Relaxed structures from a DFT study of Cl substituting for Al at the coincidence interface of RuAl(110) with Ta-terminated WC-type TaN(0001)

They can include metastable forms and reference structures, such as a clean host or a free molecule. Learned potentials proposed many of the starting structures, and made any amorphous part.

A periodic cell (Al71ClN60Ru72Ta80), relaxed in r2SCAN with the first 64 atoms held:
284
Lattice="5.9655 8.4365 0 -11.931 8.4365 0 0.6049 -0.4314 24.0188" pbc="T T T"
Ru -0.198 3.877 0.05
Ru 2.674 3.873 0.046
Ru -9.371 7.977 0.029
Ru 2.785 8.096 0.05
Ru 5.657 8.091 0.046
Ru -6.388 12.195 0.029
Ru -3.021 3.96 0.136
Ru -6.536 7.944 0.085
Ru -0.039 8.178 0.136
Ru -3.553 12.163 0.085
Al -7.869 5.762 0.229
Al -4.887 9.981 0.229
Al 1.196 1.733 0.281
Al -4.742 5.963 0.293
Al 4.179 5.951 0.281
Al -1.648 6.105 0.28
Al -1.759 10.181 0.293
Al 1.334 10.323 0.28
Al -1.744 1.773 0.514
Al 1.239 5.992 0.514
Al -7.832 10.123 0.498
Al -4.849 14.341 0.498
N -7.121 5.087 20.329
N -4.138 9.305 20.329
N 0.288 2.91 20.411
N 2.993 4.179 20.408
N -2.124 4.574 20.388
N 0.577 5.854 20.417
N -4.454 6.329 20.361
N -9.497 6.762 20.38
N 3.271 7.128 20.411
N -1.829 7.568 20.38
N -6.803 8.029 20.374
N 5.976 8.397 20.408
N 0.858 8.792 20.388
N -9.223 9.69 20.395
N 3.56 10.072 20.417
N -1.472 10.547 20.361
N -6.514 10.981 20.38
N 1.154 11.786 20.38
N -3.82 12.247 20.374
N -6.24 13.908 20.395
Ta -5.48 4.962 21.841
Ta -7.744 6.663 21.811
Ta -5.074 7.925 21.828
Ta -2.498 9.18 21.841
Ta -4.761 10.881 21.811
Ta -2.091 12.143 21.828
Ta -0.699 1.495 21.908
Ta 2.005 2.802 21.868
Ta -3.192 3.158 21.86
Ta -0.463 4.375 21.855
Ta 2.284 5.713 21.908
Ta -2.798 6.119 21.855
Ta 4.987 7.02 21.868
Ta -0.21 7.376 21.86
Ta -10.173 8.265 21.854
Ta 2.52 8.593 21.855
Ta -7.499 9.578 21.879
Ta 0.185 10.337 21.855
Ta -7.19 12.484 21.854
Ta -4.517 13.796 21.879
Ru -2.602 7.623 24.012
Ru 0.381 11.841 24.012
Al -4.74 3.883 2.286
Ru -6.28 5.935 2.279
Ru -3.241 5.974 2.317
Al -10.763 8.02 2.325
Al -4.769 8.025 2.261
Al -1.756 8.102 2.288
Ru -6.262 10.118 2.331
Ru -3.296 10.155 2.278
Ru -0.259 10.193 2.319
Al -7.773 12.238 2.337
Al -1.791 12.246 2.269
Ru -3.281 14.34 2.333
Ru -0.248 1.741 2.405
Al -1.72 3.864 2.386
Al 1.209 3.88 2.354
Ru -0.289 5.992 2.383
Ru 2.736 5.957 2.409
Al -7.816 8.032 2.357
Al 1.263 8.082 2.389
Al 4.192 8.097 2.355
Ru -9.308 10.165 2.386
Ru 2.694 10.208 2.383
Al -4.832 12.251 2.36
Ru -6.325 14.38 2.388
Ru -3.269 3.854 4.447
Al -7.747 5.927 4.438
Al -4.765 5.944 4.427
Ru -6.242 8.043 4.397
Ru -9.273 8.051 4.423
Ru -3.266 8.053 4.407
Al -4.754 10.151 4.43
Al -1.784 10.165 4.429
Ru -6.272 12.25 4.436
Ru -3.267 12.26 4.408
Ru -0.284 12.272 4.41
Al -1.777 1.748 4.506
Al 1.18 1.741 4.52
Ru 2.683 3.831 4.461
Ru -0.293 3.866 4.475
Al -1.781 5.965 4.499
Al 1.206 5.965 4.506
Al 4.173 5.953 4.528
Ru -0.285 8.074 4.451
Ru 2.695 8.079 4.48
Ru 5.671 8.06 4.456
Al -7.753 10.149 4.454
Al 1.202 10.182 4.502
Al -4.771 14.364 4.454
Al -7.749 7.942 6.395
Al -4.759 3.822 6.548
Al -4.765 8.04 6.517
Al -10.722 8.079 6.546
Ru -3.293 10.149 6.541
Al -4.77 12.264 6.489
Al -1.787 12.258 6.521
Al -7.743 12.367 6.524
Ru -0.289 1.76 6.603
Al -1.788 3.856 6.599
Al 1.192 3.87 6.562
Ru -6.253 5.918 6.555
Ru -3.282 5.941 6.582
Ru -0.288 5.969 6.623
Ru 2.678 5.996 6.612
Al -1.788 8.052 6.55
Al 1.189 8.085 6.605
Al 4.191 8.085 6.57
Ru -9.202 10.202 6.624
Ru -6.28 10.165 6.602
Ru -0.304 10.162 6.584
Ru 2.7 10.183 6.622
Ru -6.23 14.414 6.573
Ru -3.287 14.365 6.566
Cl -7.732 9.897 8.342
Al -4.827 5.91 8.646
Ru -9.174 8.103 8.64
Ru -6.323 8.088 8.635
Al -1.852 10.141 8.638
Ru -6.208 12.285 8.632
Ru -3.321 12.282 8.622
Al 1.194 1.8 8.674
Ru -3.3 3.834 8.741
Ru -0.278 3.896 8.725
Ru 2.672 3.941 8.666
Al -7.756 5.921 8.671
Al -1.805 5.931 8.745
Al 4.255 5.991 8.665
Ru -3.296 8.005 8.673
Ru -0.325 8.056 8.743
Ru 2.725 8.1 8.726
Ru 5.699 8.1 8.671
Al 1.185 10.141 8.744
Al -4.706 10.154 8.691
Ru -0.297 12.228 8.668
Al -4.765 14.404 8.691
Al -1.756 1.782 8.755
Al 1.223 6.011 8.767
Al -4.839 8.024 10.527
Al -10.688 8.11 10.54
Al -1.853 12.24 10.515
Al -7.716 12.32 10.524
Al -1.77 3.868 10.746
Al 1.214 8.088 10.741
Al -4.744 12.29 10.737
Al -4.883 3.654 10.784
Al 1.334 4.014 10.771
Al -1.904 7.876 10.786
Al -7.729 8.05 10.813
Al 4.326 8.223 10.767
Ru -0.041 1.868 10.925
Ru -3.551 5.843 10.929
Ru 2.947 6.094 10.926
Ru -0.568 10.065 10.925
Ru -6.375 5.868 10.981
Ru -0.233 5.953 11.045
Ru -3.388 10.082 10.994
Ru 2.758 10.168 11.042
Ru -6.157 14.423 10.996
Ru -3.28 14.426 10.97
Ru -9.142 10.214 11.056
Ru -6.248 10.226 11.055
Ta -0.806 1.464 13.218
Ta 1.913 2.691 13.211
Ta -3.09 3.263 13.212
Ta -0.415 4.422 13.208
Ta -5.357 4.97 13.222
Ta 2.181 5.684 13.215
Ta -2.684 6.223 13.209
Ta -7.785 6.58 13.196
Ta 4.903 6.91 13.211
Ta -0.106 7.481 13.211
Ta -5.11 7.885 13.158
Ta -10.245 8.248 13.158
Ta 2.57 8.64 13.206
Ta -2.374 9.188 13.226
Ta -7.54 9.556 13.193
Ta 0.298 10.442 13.207
Ta -4.805 10.809 13.183
Ta -2.126 12.113 13.151
Ta -7.261 12.473 13.153
Ta -4.561 13.778 13.179
N -6.835 8.008 14.648
N -6.55 10.94 14.646
N -3.851 12.234 14.643
N -3.566 15.156 14.642
N 0.257 2.881 14.686
N -4.735 3.389 14.711
N 2.965 4.168 14.655
N -2.069 4.627 14.694
N -7.107 5.077 14.654
N 0.555 5.868 14.685
N -4.414 6.338 14.658
N 3.242 7.099 14.682
N -1.752 7.607 14.711
N 5.945 8.386 14.656
N 0.914 8.846 14.692
N -4.126 9.298 14.651
N -9.257 9.666 14.655
N 3.537 10.086 14.686
N -1.432 10.557 14.656
N -6.273 13.885 14.651
Ta -0.707 1.5 16.102
Ta 1.979 2.774 16.091
Ta -3.072 3.215 16.103
Ta -0.4 4.46 16.102
Ta -5.443 4.924 16.088
Ta 2.276 5.718 16.1
Ta -2.761 6.181 16.096
Ta -7.836 6.607 16.07
Ta 4.962 6.992 16.09
Ta -0.088 7.433 16.103
Ta -5.143 7.88 16.059
Ta -10.244 8.264 16.067
Ta 2.583 8.678 16.102
Ta -2.46 9.143 16.088
Ta -7.548 9.545 16.076
Ta 0.222 10.4 16.094
Ta -4.853 10.827 16.067
Ta -2.161 12.098 16.057
Ta -7.261 12.483 16.065
Ta -4.565 13.763 16.071
N 0.293 2.91 17.544
N 2.985 4.185 17.535
N -2.084 4.612 17.539
N -7.141 5.06 17.506
N 0.596 5.867 17.544
N -4.457 6.328 17.517
N 3.276 7.128 17.543
N -1.779 7.578 17.532
N -6.838 8.017 17.509
N 5.968 8.403 17.535
N 0.899 8.83 17.538
N -4.158 9.279 17.506
N -9.238 9.676 17.525
N 3.579 10.085 17.545
N -1.474 10.547 17.516
N -6.552 10.956 17.514
N 1.203 11.796 17.533
N -3.856 12.236 17.507
N -6.254 13.894 17.523
N -3.57 15.174 17.514
Ta -7.831 6.616 18.942
Ta -5.144 7.881 18.944
Ta -4.848 10.834 18.941
Ta -2.162 12.099 18.943
Ta -0.702 1.505 18.997
Ta 1.991 2.781 18.977
Ta -3.089 3.194 18.978
Ta -0.405 4.459 18.983
Ta -5.451 4.918 18.955
Ta 2.281 5.724 18.997
Ta -2.78 6.162 18.967
Ta 4.974 6.999 18.977
Ta -0.106 7.412 18.978
Ta -10.229 8.283 18.966
Ta 2.577 8.677 18.983
Ta -2.468 9.137 18.954
Ta -7.535 9.562 18.97
Ta 0.203 10.38 18.967
Ta -7.246 12.501 18.965
Ta -4.552 13.78 18.969

A slab (Al71ClN60Ru72Ta80), relaxed in r2SCAN with the first 64 atoms held:
284
Lattice="5.9655 8.4365 0 -11.931 8.4365 0 0 0 34.61" pbc="T T F"
N -7.121 5.087 13.635
N -4.138 9.305 13.635
N 0.288 2.91 13.717
N -2.124 4.574 13.695
N 0.577 5.854 13.723
N -4.454 6.329 13.667
N -9.497 6.762 13.686
N 3.271 7.128 13.717
N -1.829 7.568 13.686
N -6.803 8.029 13.68
N 0.858 8.792 13.695
N -9.223 9.69 13.701
N 3.56 10.072 13.723
N -1.472 10.547 13.667
N -6.514 10.981 13.686
N 1.154 11.786 13.686
N -3.82 12.247 13.68
N -8.938 12.615 13.714
N -6.24 13.908 13.701
N -5.955 16.833 13.714
Ta -5.48 4.962 15.148
Ta -7.744 6.663 15.117
Ta -5.074 7.925 15.134
Ta -2.498 9.18 15.148
Ta -4.761 10.881 15.117
Ta -2.091 12.143 15.134
Ta -0.699 1.495 15.214
Ta -3.192 3.158 15.166
Ta -0.463 4.375 15.161
Ta 2.284 5.713 15.214
Ta -2.798 6.119 15.161
Ta -0.21 7.376 15.166
Ta -10.173 8.265 15.16
Ta 2.52 8.593 15.161
Ta -7.499 9.578 15.185
Ta 0.185 10.337 15.161
Ta -9.926 11.238 15.174
Ta -7.19 12.484 15.16
Ta -4.517 13.796 15.185
Ta -6.944 15.456 15.174
Ru -2.602 7.623 17.318
Ru 0.381 11.841 17.318
Ru 0.407 3.446 17.375
Ru -8.766 7.546 17.354
Ru -5.931 7.513 17.41
Ru 3.39 7.664 17.375
Ru -2.948 11.731 17.41
Ru -5.783 11.764 17.354
Ru -8.652 11.877 17.371
Ru -5.669 16.095 17.371
Ru -2.416 3.528 17.461
Ru 0.566 7.746 17.461
Al -7.264 5.331 17.554
Al -4.137 5.532 17.618
Al -1.043 5.674 17.604
Al -4.282 9.549 17.554
Al -10.13 9.738 17.606
Al -1.155 9.75 17.618
Al 1.939 9.892 17.604
Al -7.148 13.956 17.606
Al -1.139 1.342 17.839
Al 1.844 5.56 17.839
Al -7.227 9.692 17.823
Al -4.244 13.91 17.823
Cl -4.18 9.247 4.692
Ta -0.69 1.525 6.526
Ta -3.072 3.2 6.513
Ta -0.383 4.475 6.521
Ta -5.457 4.893 6.506
Ta 2.299 5.751 6.521
Ta -2.756 6.126 6.514
Ta -7.855 6.593 6.507
Ta -0.085 7.425 6.52
Ta -5.204 7.796 6.489
Ta -10.244 8.279 6.515
Ta 2.598 8.694 6.522
Ta -2.407 9.109 6.492
Ta -7.591 9.551 6.515
Ta 0.208 10.375 6.512
Ta -4.896 10.873 6.493
Ta -9.939 11.237 6.521
Ta -2.162 12.098 6.506
Ta -7.257 12.502 6.521
Ta -4.573 13.762 6.513
Ta -6.955 15.453 6.523
N -4.168 9.262 7.918
N 0.305 2.931 7.994
N -2.081 4.616 7.984
N 0.607 5.878 7.991
N -4.468 6.297 7.965
N 3.288 7.149 7.995
N -1.772 7.566 7.972
N -6.86 7.994 7.966
N 0.906 8.832 7.986
N -9.238 9.686 7.986
N 3.588 10.098 7.992
N -1.474 10.525 7.966
N -6.561 10.96 7.973
N 1.205 11.785 7.976
N -3.873 12.226 7.967
N -8.945 12.638 7.992
N -1.188 13.475 7.97
N -6.259 13.908 7.988
N -3.576 15.173 7.978
N -5.961 16.855 7.993
Ta -0.689 1.526 9.403
Ta -3.074 3.21 9.392
Ta -0.391 4.476 9.399
Ta -5.458 4.903 9.377
Ta 2.293 5.744 9.402
Ta -2.775 6.169 9.381
Ta -7.843 6.597 9.377
Ta -0.09 7.429 9.394
Ta -5.157 7.862 9.362
Ta -10.232 8.283 9.393
Ta 2.592 8.693 9.4
Ta -2.476 9.122 9.364
Ta -7.542 9.551 9.384
Ta 0.21 10.382 9.385
Ta -4.859 10.815 9.364
Ta -9.935 11.232 9.399
Ta -2.177 12.076 9.372
Ta -7.249 12.503 9.395
Ta -4.565 13.77 9.387
Ta -6.953 15.45 9.4
N 0.3 2.923 10.848
N -2.087 4.611 10.834
N -7.144 5.052 10.812
N 0.6 5.873 10.844
N -4.463 6.315 10.815
N 3.283 7.141 10.849
N -1.786 7.571 10.823
N -6.843 8.013 10.817
N 0.897 8.828 10.837
N -4.161 9.272 10.801
N -9.23 9.688 10.837
N 3.583 10.092 10.845
N -1.481 10.529 10.815
N -6.549 10.955 10.826
N 1.199 11.787 10.825
N -3.863 12.229 10.818
N -8.943 12.636 10.846
N -6.249 13.907 10.84
N -3.568 15.175 10.828
N -5.96 16.854 10.847
Ta -5.145 7.876 12.247
Ta -4.848 10.831 12.247
Ta -0.7 1.512 12.305
Ta -3.09 3.195 12.278
Ta -0.406 4.463 12.287
Ta -5.453 4.913 12.257
Ta 2.283 5.73 12.304
Ta -2.782 6.159 12.267
Ta -7.831 6.613 12.25
Ta -0.108 7.413 12.278
Ta -10.226 8.287 12.278
Ta 2.577 8.681 12.288
Ta -2.471 9.131 12.253
Ta -7.532 9.563 12.28
Ta 0.201 10.376 12.268
Ta -9.937 11.224 12.287
Ta -2.163 12.093 12.25
Ta -7.244 12.505 12.278
Ta -4.55 13.78 12.281
Ta -6.955 15.443 12.287
Al -4.137 3.449 19.611
Ru -5.681 5.505 19.601
Ru -2.641 5.544 19.632
Al -4.176 7.593 19.608
Al -1.155 7.666 19.614
Ru -2.698 9.721 19.601
Ru 0.343 9.76 19.633
Al -1.193 11.811 19.601
Ru 0.361 1.297 19.732
Al -1.113 3.428 19.716
Al 1.817 3.439 19.679
Ru 3.344 5.516 19.732
Ru 0.32 5.554 19.701
Al -10.142 7.583 19.675
Al -7.213 7.595 19.701
Al 1.867 7.647 19.719
Al 4.8 7.657 19.68
Ru -8.7 9.725 19.714
Ru -5.664 9.681 19.662
Ru 3.302 9.772 19.705
Al -7.162 11.802 19.672
Al -4.233 11.813 19.698
Ru -5.716 13.944 19.717
Ru -2.681 13.901 19.663
Al -4.164 5.52 21.731
Al -1.173 9.736 21.726
Ru 0.317 11.848 21.737
Al -1.166 1.308 21.822
Ru -2.67 3.416 21.772
Ru 0.329 3.416 21.805
Al -7.153 5.497 21.761
Al -1.176 5.523 21.788
Al 1.817 5.527 21.818
Ru -8.648 7.605 21.799
Ru -5.659 7.609 21.775
Ru -2.664 7.625 21.753
Ru 0.308 7.632 21.78
Ru 3.309 7.636 21.805
Al -7.163 9.714 21.784
Al -4.161 9.713 21.764
Al 1.798 9.742 21.8
Ru -8.64 11.836 21.798
Ru -5.67 11.82 21.791
Ru -2.675 11.823 21.759
Al -4.171 13.93 21.796
Ru -5.653 16.053 21.798
Al -10.132 9.727 21.857
Al -7.148 13.946 21.861
Ru 0.311 1.296 23.941
Al -4.173 3.402 23.863
Al -1.178 3.407 23.894
Al 1.809 3.402 23.918
Ru -5.665 5.52 23.855
Ru -2.665 5.519 23.868
Ru 0.314 5.517 23.912
Ru 3.287 5.515 23.94
Al -10.126 7.616 23.911
Al -7.131 7.612 23.923
Al -4.157 7.619 23.888
Al -1.199 7.616 23.911
Al 1.796 7.628 23.897
Al 4.792 7.62 23.911
Ru -8.632 9.723 23.925
Ru -5.671 9.711 23.874
Ru -2.649 9.717 23.855
Ru 0.3 9.728 23.888
Ru 3.294 9.737 23.917
Al -7.152 11.837 23.907
Al -4.158 11.828 23.873
Al -1.176 11.839 23.86
Ru -5.646 13.939 23.93
Ru -2.671 13.94 23.895
Al -4.175 5.473 25.858
Al -4.153 9.76 25.853
Al -1.191 1.287 26.032
Ru -2.685 3.399 25.982
Ru 0.302 3.396 26.009
Al -7.148 5.506 25.973
Al -1.182 5.5 25.991
Al 1.788 5.506 26.041
Ru -8.616 7.619 26.007
Ru 0.29 7.616 25.998
Ru 3.284 7.617 25.996
Al -10.117 9.728 26.044
Al -7.142 9.734 26.003
Al -1.177 9.727 25.975
Al 1.786 9.716 26.009
Ru -8.629 11.841 26.017
Ru -5.641 11.836 25.99
Ru -2.66 11.832 25.981
Ru 0.301 11.834 25.978
Al -7.137 13.948 26.035
Al -4.144 13.955 26.021
Ru -5.646 16.057 26.004
Ru -5.603 7.618 26.104
Ru -2.72 7.614 26.104
Al -4.187 3.326 28.041
Ru -5.51 5.564 27.983
Ru -2.867 5.584 27.98
Ru -5.454 9.646 27.985
Ru -2.82 9.657 27.978
Al -4.136 11.906 28.045
Ru 0.286 1.312 28.118
Al -1.258 3.446 28.076
Al 1.8 3.394 28.096
Ru 0.278 5.499 28.115
Ru 3.313 5.48 28.117
Al -10.125 7.646 28.091
Al -7.154 7.635 28.127
Al -1.166 7.596 28.125
Al 1.798 7.584 28.083
Al 4.782 7.614 28.075
Ru -8.603 9.73 28.121
Ru 0.275 9.698 28.096
Ru 3.278 9.711 28.112
Al -7.069 11.786 28.084
Al -1.179 11.831 28.061
Ru -5.64 13.956 28.118
Ru -2.629 13.968 28.101

A slab (Al71ClN60Ru72Ta80), relaxed in r2SCAN with the first 64 atoms held:
284
Lattice="5.9655 8.4365 0 -11.931 8.4365 0 0 0 34.61" pbc="T T F"
N -7.121 5.087 13.635
N -4.138 9.305 13.635
N 0.288 2.91 13.717
N -2.124 4.574 13.695
N 0.577 5.854 13.723
N -4.454 6.329 13.667
N -9.497 6.762 13.686
N 3.271 7.128 13.717
N -1.829 7.568 13.686
N -6.803 8.029 13.68
N 0.858 8.792 13.695
N -9.223 9.69 13.701
N 3.56 10.072 13.723
N -1.472 10.547 13.667
N -6.514 10.981 13.686
N 1.154 11.786 13.686
N -3.82 12.247 13.68
N -8.938 12.615 13.714
N -6.24 13.908 13.701
N -5.955 16.833 13.714
Ta -5.48 4.962 15.148
Ta -7.744 6.663 15.117
Ta -5.074 7.925 15.134
Ta -2.498 9.18 15.148
Ta -4.761 10.881 15.117
Ta -2.091 12.143 15.134
Ta -0.699 1.495 15.214
Ta -3.192 3.158 15.166
Ta -0.463 4.375 15.161
Ta 2.284 5.713 15.214
Ta -2.798 6.119 15.161
Ta -0.21 7.376 15.166
Ta -10.173 8.265 15.16
Ta 2.52 8.593 15.161
Ta -7.499 9.578 15.185
Ta 0.185 10.337 15.161
Ta -9.926 11.238 15.174
Ta -7.19 12.484 15.16
Ta -4.517 13.796 15.185
Ta -6.944 15.456 15.174
Ru -2.602 7.623 17.318
Ru 0.381 11.841 17.318
Ru 0.407 3.446 17.375
Ru -8.766 7.546 17.354
Ru -5.931 7.513 17.41
Ru 3.39 7.664 17.375
Ru -2.948 11.731 17.41
Ru -5.783 11.764 17.354
Ru -8.652 11.877 17.371
Ru -5.669 16.095 17.371
Ru -2.416 3.528 17.461
Ru 0.566 7.746 17.461
Al -7.264 5.331 17.554
Al -4.137 5.532 17.618
Al -1.043 5.674 17.604
Al -4.282 9.549 17.554
Al -10.13 9.738 17.606
Al -1.155 9.75 17.618
Al 1.939 9.892 17.604
Al -7.148 13.956 17.606
Al -1.139 1.342 17.839
Al 1.844 5.56 17.839
Al -7.227 9.692 17.823
Al -4.244 13.91 17.823
Ta -0.691 1.522 6.522
Ta -3.074 3.207 6.514
Ta -0.391 4.473 6.52
Ta -5.459 4.899 6.502
Ta 2.292 5.741 6.522
Ta -2.775 6.161 6.508
Ta -7.848 6.593 6.503
Ta -0.091 7.425 6.514
Ta -5.162 7.855 6.5
Ta -10.237 8.279 6.515
Ta 2.591 8.691 6.52
Ta -2.476 9.117 6.502
Ta -7.552 9.546 6.509
Ta 0.208 10.379 6.508
Ta -4.865 10.811 6.503
Ta -9.939 11.228 6.521
Ta -2.179 12.074 6.5
Ta -7.254 12.497 6.515
Ta -4.569 13.764 6.509
Ta -6.956 15.446 6.521
N 0.303 2.928 7.991
N -2.081 4.614 7.983
N 0.602 5.879 7.989
N -4.464 6.308 7.97
N 3.286 7.146 7.991
N -1.781 7.57 7.976
N -6.851 8.002 7.971
N 0.902 8.832 7.983
N -4.166 9.265 7.968
N -9.24 9.685 7.984
N 3.585 10.097 7.989
N -1.481 10.527 7.97
N -6.555 10.953 7.977
N 1.202 11.788 7.976
N -3.868 12.22 7.971
N -8.943 12.634 7.989
N -1.183 13.483 7.968
N -6.258 13.903 7.984
N -3.572 15.171 7.977
N -5.961 16.852 7.989
Ta -0.691 1.524 9.401
Ta -3.075 3.209 9.39
Ta -0.392 4.474 9.397
Ta -5.456 4.905 9.374
Ta 2.292 5.742 9.401
Ta -2.774 6.166 9.381
Ta -7.841 6.6 9.374
Ta -0.092 7.428 9.39
Ta -5.157 7.863 9.372
Ta -10.232 8.282 9.391
Ta 2.591 8.692 9.397
Ta -2.473 9.124 9.374
Ta -7.545 9.551 9.384
Ta 0.209 10.384 9.381
Ta -4.859 10.818 9.374
Ta -9.936 11.23 9.397
Ta -2.174 12.081 9.372
Ta -7.249 12.5 9.391
Ta -4.562 13.769 9.384
Ta -6.953 15.448 9.397
N 0.299 2.922 10.847
N -2.086 4.61 10.835
N -7.142 5.055 10.812
N 0.6 5.873 10.844
N -4.462 6.313 10.817
N 3.282 7.14 10.847
N -1.784 7.57 10.825
N -6.844 8.014 10.819
N 0.896 8.828 10.835
N -4.16 9.273 10.811
N -9.232 9.688 10.838
N 3.583 10.091 10.844
N -1.479 10.532 10.817
N -6.551 10.957 10.828
N 1.199 11.788 10.825
N -3.861 12.232 10.819
N -8.943 12.635 10.845
N -6.249 13.906 10.838
N -3.568 15.175 10.828
N -5.96 16.853 10.845
Ta -7.831 6.614 12.25
Ta -4.848 10.832 12.25
Ta -0.7 1.511 12.303
Ta -3.09 3.194 12.278
Ta -0.406 4.463 12.286
Ta -5.453 4.913 12.256
Ta 2.282 5.729 12.303
Ta -2.782 6.159 12.267
Ta -0.107 7.413 12.278
Ta -5.145 7.876 12.25
Ta -10.227 8.287 12.277
Ta 2.577 8.681 12.286
Ta -2.47 9.131 12.256
Ta -7.533 9.563 12.28
Ta 0.201 10.377 12.267
Ta -9.938 11.224 12.286
Ta -2.162 12.094 12.25
Ta -7.244 12.505 12.277
Ta -4.55 13.781 12.28
Ta -6.955 15.442 12.286
Al -4.137 3.451 19.609
Ru -5.68 5.507 19.601
Ru -2.641 5.547 19.632
Al -4.176 7.596 19.601
Al -1.154 7.67 19.61
Ru -2.699 9.724 19.607
Ru 0.339 9.764 19.638
Al -1.195 11.813 19.601
Ru 0.362 1.3 19.731
Al -1.113 3.432 19.715
Al 1.818 3.441 19.678
Ru 3.344 5.519 19.73
Ru 0.321 5.557 19.7
Al -10.142 7.587 19.674
Al -7.215 7.598 19.697
Al 1.867 7.651 19.717
Al 4.801 7.66 19.677
Ru -8.697 9.728 19.719
Ru -5.662 9.684 19.667
Ru 3.301 9.775 19.704
Al -7.16 11.804 19.672
Al -4.232 11.815 19.698
Ru -5.715 13.946 19.716
Ru -2.681 13.903 19.662
Al -4.165 5.524 21.731
Ru -2.666 7.632 21.743
Al -1.187 9.742 21.749
Ru 0.313 11.851 21.737
Al -1.165 1.316 21.817
Ru -2.671 3.422 21.77
Ru 0.33 3.424 21.802
Al -7.151 5.502 21.759
Al -1.178 5.53 21.787
Al 1.82 5.533 21.815
Ru -8.645 7.613 21.794
Ru -5.659 7.615 21.765
Ru 0.306 7.639 21.775
Ru 3.31 7.643 21.8
Al -7.149 9.721 21.804
Al -4.162 9.72 21.781
Al 1.795 9.748 21.802
Ru -8.636 11.84 21.796
Ru -5.667 11.827 21.793
Ru -2.678 11.83 21.761
Al -4.172 13.938 21.793
Ru -5.654 16.06 21.793
Al -10.129 9.734 21.857
Al -7.148 13.951 21.856
Ru 0.311 1.307 23.934
Al -4.173 3.407 23.858
Al -1.177 3.415 23.888
Al 1.81 3.411 23.912
Ru -5.667 5.519 23.855
Ru -2.667 5.521 23.865
Ru 0.317 5.529 23.907
Ru 3.291 5.522 23.938
Al -10.132 7.627 23.898
Al -7.124 7.623 23.906
Al -4.16 7.621 23.869
Al -1.206 7.628 23.893
Al 1.804 7.639 23.885
Al 4.79 7.632 23.907
Ru -8.626 9.73 23.93
Ru -5.646 9.72 23.917
Ru -2.676 9.725 23.9
Ru 0.294 9.735 23.895
Ru 3.296 9.748 23.911
Al -7.148 11.84 23.903
Al -4.159 11.837 23.882
Al -1.18 11.84 23.857
Ru -5.649 13.952 23.923
Ru -2.671 13.954 23.888
Al -4.177 5.482 25.873
Al -1.189 1.3 26.022
Ru -2.681 3.413 25.976
Ru 0.303 3.41 26.003
Al -7.148 5.511 25.972
Al -1.178 5.51 25.984
Al 1.793 5.516 26.035
Ru -8.627 7.631 25.982
Ru -5.614 7.597 26.048
Ru -2.713 7.59 26.043
Ru 0.303 7.63 25.974
Ru 3.286 7.628 25.994
Al -10.125 9.741 26.035
Al -7.119 9.731 26.018
Al -4.153 9.747 26.033
Al -1.204 9.72 25.994
Al 1.797 9.73 26.001
Ru -8.634 11.848 26.006
Ru -5.647 11.845 25.988
Ru -2.658 11.842 25.977
Ru 0.306 11.839 25.968
Al -7.14 13.958 26.037
Al -4.148 13.962 26.011
Ru -5.647 16.068 25.998
Al -4.179 3.339 28.041
Ru -5.525 5.546 27.991
Ru -2.838 5.564 27.987
Al -4.141 11.886 28.023
Ru 0.285 1.326 28.113
Al 1.8 3.409 28.091
Al -1.25 3.452 28.074
Ru 0.28 5.515 28.106
Ru 3.297 5.507 28.116
Al -7.169 7.641 28.071
Al -1.155 7.611 28.063
Al 1.787 7.617 28.078
Al 4.787 7.622 28.078
Al -10.119 7.679 28.083
Ru -5.61 9.712 28.142
Ru -2.668 9.726 28.141
Ru 0.275 9.729 28.072
Ru 3.287 9.723 28.105
Ru -8.602 9.761 28.096
Al -7.086 11.846 28.083
Al -1.173 11.877 28.057
Ru -5.623 13.977 28.109
Ru -2.647 13.985 28.09
Cl -4.132 8.55 29.593
